Relaxed point defects in InP (F-43m)

Each is one defect in a periodic cell, named by the atoms that it adds and removes. Nearby atoms may have rearranged, and its site needn't be the most stable one. Unless it was free, the lattice is the bulk crystal's, which may come from another functional.

In in place of one P atom (In28P26, charge -1, atomic moments summing to 0.6 μB), loosely relaxed in r2SCAN:
54
Lattice="-8.8593 0 8.8593 0 8.8593 8.8593 -8.8593 8.8593 0" pbc="T T T"
In -11.785 8.857 2.942
In -2.97 5.916 2.951
In -5.884 8.799 2.986
P -4.428 4.416 4.429
P -10.325 10.352 4.424
P -7.387 7.339 4.453
In -2.954 2.949 5.904
In -5.903 5.919 5.887
In -0.007 5.914 5.915
In -14.771 8.855 5.926
In -8.851 8.856 5.888
P -7.404 4.485 7.329
P -10.346 7.401 7.373
P -4.424 7.372 7.374
P -7.379 10.327 7.377
P -13.293 10.351 7.39
P -10.336 13.274 7.381
In -5.848 3.145 8.798
In -8.869 5.928 8.846
In -2.943 5.915 8.85
In -8.886 17.639 8.815
In -11.832 8.857 8.868
In -5.898 8.854 8.851
In -8.856 11.808 8.859
P -10.377 4.482 10.316
P -13.268 7.343 10.335
P -7.379 7.381 10.337
P -10.338 10.327 10.337
P -4.419 10.325 10.335
In -16.25 10.368 10.323
P -7.381 13.281 10.336
P -10.357 16.193 10.334
P -13.236 13.342 10.363
In -8.864 8.855 11.819
In -11.829 11.792 11.829
In -5.905 11.808 11.808
In -14.747 14.794 11.826
In -8.87 14.756 11.823
In -8.904 3.144 11.876
P -10.341 7.368 13.29
P -13.272 10.299 13.305
P -7.377 10.326 13.294
P -16.207 13.347 13.343
P -10.336 13.261 13.299
P -13.266 16.262 13.305
In -14.745 11.794 14.749
In -11.813 8.876 14.759
In -8.869 11.788 14.789
In -11.807 14.753 14.768
P -10.35 10.29 16.224
P -13.273 13.26 16.242
P -16.234 16.186 16.212
In -11.781 11.788 17.708
In -14.75 14.754 17.709
